Relaxed structures from a DFT study of Pd on Ta's site in Ta (Im-3m)

They can include metastable forms and reference structures, such as a clean host or a free molecule. Learned potentials proposed many of the starting structures, and made any amorphous part.

A periodic cell (PdTa215), relaxed in r2SCAN:
216
Lattice="-9.9163 9.9163 9.9163 9.9163 -9.9163 9.9163 9.9163 9.9163 -9.9163" pbc="T T T"
Ta 8.262 8.262 -8.262
Ta 6.614 6.614 -6.614
Ta 9.916 6.623 -6.623
Ta 6.623 9.916 -6.623
Ta 4.958 4.958 -4.958
Ta 8.266 4.96 -4.96
Ta 11.567 4.96 -4.96
Ta 4.96 8.266 -4.96
Ta 8.267 8.267 -4.969
Ta 4.96 11.567 -4.96
Ta 3.302 3.302 -3.302
Ta 6.608 3.304 -3.304
Ta 9.916 3.307 -3.307
Ta 13.225 3.304 -3.304
Ta 3.304 6.608 -3.304
Ta 6.612 6.612 -3.309
Ta 9.916 6.613 -3.308
Ta 3.307 9.916 -3.307
Ta 6.613 9.916 -3.308
Ta 3.304 13.225 -3.304
Ta 1.655 1.655 -1.655
Ta 8.263 1.653 -1.653
Ta 11.57 1.653 -1.653
Ta 4.956 4.956 -1.65
Ta 8.263 4.958 -1.654
Ta 11.57 4.958 -1.654
Ta 1.653 8.263 -1.653
Ta 4.958 8.263 -1.654
Ta 8.263 8.263 -1.653
Ta 1.653 11.57 -1.653
Ta 4.958 11.57 -1.654
Ta 4.948 1.649 -1.649
Ta 14.885 1.649 -1.649
Ta 1.649 4.948 -1.649
Ta 1.649 14.885 -1.649
Pd 0 0 0
Ta 3.32 0 0
Ta 6.622 0 0
Ta 9.916 0 0
Ta 13.211 0 0
Ta 16.512 0 0
Ta 0 3.32 0
Ta 3.293 3.293 0
Ta 6.608 3.304 0
Ta 9.916 3.307 0
Ta 13.224 3.304 0
Ta 0 6.622 0
Ta 3.304 6.608 0
Ta 6.61 6.61 0
Ta 9.916 6.609 0
Ta 0 9.916 0
Ta 3.307 9.916 0
Ta 6.609 9.916 0
Ta 0 13.211 0
Ta 3.304 13.224 0
Ta 0 16.512 0
Ta 4.948 -1.649 1.649
Ta 14.885 -1.649 1.649
Ta 4.948 1.649 1.649
Ta 14.885 1.649 1.649
Ta -1.649 4.948 1.649
Ta 1.649 4.948 1.649
Ta -1.649 14.885 1.649
Ta 1.649 14.885 1.649
Ta 1.655 -1.655 1.655
Ta 8.263 -1.653 1.653
Ta 11.57 -1.653 1.653
Ta -1.655 1.655 1.655
Ta 1.655 1.655 1.655
Ta 8.263 1.653 1.653
Ta 11.57 1.653 1.653
Ta 4.956 4.956 1.65
Ta 8.263 4.958 1.654
Ta 11.57 4.958 1.654
Ta -1.653 8.263 1.653
Ta 1.653 8.263 1.653
Ta 4.958 8.263 1.654
Ta 8.263 8.263 1.653
Ta -1.653 11.57 1.653
Ta 1.653 11.57 1.653
Ta 4.958 11.57 1.654
Ta 3.302 -3.302 3.302
Ta 6.608 -3.304 3.304
Ta 9.916 -3.307 3.307
Ta 13.225 -3.304 3.304
Ta 0 0 3.32
Ta 3.293 0 3.293
Ta 6.608 0 3.304
Ta 9.916 0 3.307
Ta 13.224 0 3.304
Ta -3.302 3.302 3.302
Ta 0 3.293 3.293
Ta 3.302 3.302 3.302
Ta 6.608 3.304 3.304
Ta 9.916 3.307 3.307
Ta 13.225 3.304 3.304
Ta -3.304 6.608 3.304
Ta 0 6.608 3.304
Ta 3.304 6.608 3.304
Ta 6.612 6.612 3.309
Ta 9.916 6.613 3.308
Ta -3.307 9.916 3.307
Ta 0 9.916 3.307
Ta 3.307 9.916 3.307
Ta 6.613 9.916 3.308
Ta -3.304 13.225 3.304
Ta 0 13.224 3.304
Ta 3.304 13.225 3.304
Ta 1.649 -1.649 4.948
Ta -1.649 1.649 4.948
Ta 1.649 1.649 4.948
Ta 4.958 -4.958 4.958
Ta 8.266 -4.96 4.96
Ta 11.567 -4.96 4.96
Ta 4.956 -1.65 4.956
Ta 8.263 -1.654 4.958
Ta 11.57 -1.654 4.958
Ta 4.956 1.65 4.956
Ta 8.263 1.654 4.958
Ta 11.57 1.654 4.958
Ta -4.958 4.958 4.958
Ta -1.65 4.956 4.956
Ta 1.65 4.956 4.956
Ta 4.958 4.958 4.958
Ta 8.266 4.96 4.96
Ta 11.567 4.96 4.96
Ta -4.96 8.266 4.96
Ta -1.654 8.263 4.958
Ta 1.654 8.263 4.958
Ta 4.96 8.266 4.96
Ta 8.267 8.267 4.969
Ta -4.96 11.567 4.96
Ta -1.654 11.57 4.958
Ta 1.654 11.57 4.958
Ta 4.96 11.567 4.96
Ta 6.614 -6.614 6.614
Ta 9.916 -6.623 6.623
Ta 3.304 -3.304 6.608
Ta 6.612 -3.309 6.612
Ta 9.916 -3.308 6.613
Ta 0 0 6.622
Ta 3.304 0 6.608
Ta 6.61 0 6.61
Ta 9.916 0 6.609
Ta -3.304 3.304 6.608
Ta 0 3.304 6.608
Ta 3.304 3.304 6.608
Ta 6.612 3.309 6.612
Ta 9.916 3.308 6.613
Ta -6.614 6.614 6.614
Ta -3.309 6.612 6.612
Ta 0 6.61 6.61
Ta 3.309 6.612 6.612
Ta 6.614 6.614 6.614
Ta 9.916 6.623 6.623
Ta -6.623 9.916 6.623
Ta -3.308 9.916 6.613
Ta 0 9.916 6.609
Ta 3.308 9.916 6.613
Ta 6.623 9.916 6.623
Ta 8.262 -8.262 8.262
Ta 4.96 -4.96 8.266
Ta 8.267 -4.969 8.267
Ta 1.653 -1.653 8.263
Ta 4.958 -1.654 8.263
Ta 8.263 -1.653 8.263
Ta -1.653 1.653 8.263
Ta 1.653 1.653 8.263
Ta 4.958 1.654 8.263
Ta 8.263 1.653 8.263
Ta -4.96 4.96 8.266
Ta -1.654 4.958 8.263
Ta 1.654 4.958 8.263
Ta 4.96 4.96 8.266
Ta 8.267 4.969 8.267
Ta -8.262 8.262 8.262
Ta -4.969 8.267 8.267
Ta -1.653 8.263 8.263
Ta 1.653 8.263 8.263
Ta 4.969 8.267 8.267
Ta 8.262 8.262 8.262
Ta 6.623 -6.623 9.916
Ta 3.307 -3.307 9.916
Ta 6.613 -3.308 9.916
Ta 0 0 9.916
Ta 3.307 0 9.916
Ta 6.609 0 9.916
Ta -3.307 3.307 9.916
Ta 0 3.307 9.916
Ta 3.307 3.307 9.916
Ta 6.613 3.308 9.916
Ta -6.623 6.623 9.916
Ta -3.308 6.613 9.916
Ta 0 6.609 9.916
Ta 3.308 6.613 9.916
Ta 6.623 6.623 9.916
Ta 4.96 -4.96 11.567
Ta 1.653 -1.653 11.57
Ta 4.958 -1.654 11.57
Ta -1.653 1.653 11.57
Ta 1.653 1.653 11.57
Ta 4.958 1.654 11.57
Ta -4.96 4.96 11.567
Ta -1.654 4.958 11.57
Ta 1.654 4.958 11.57
Ta 4.96 4.96 11.567
Ta 3.304 -3.304 13.225
Ta 0 0 13.211
Ta 3.304 0 13.224
Ta -3.304 3.304 13.225
Ta 0 3.304 13.224
Ta 3.304 3.304 13.225
Ta 1.649 -1.649 14.885
Ta -1.649 1.649 14.885
Ta 1.649 1.649 14.885
Ta 0 0 16.512
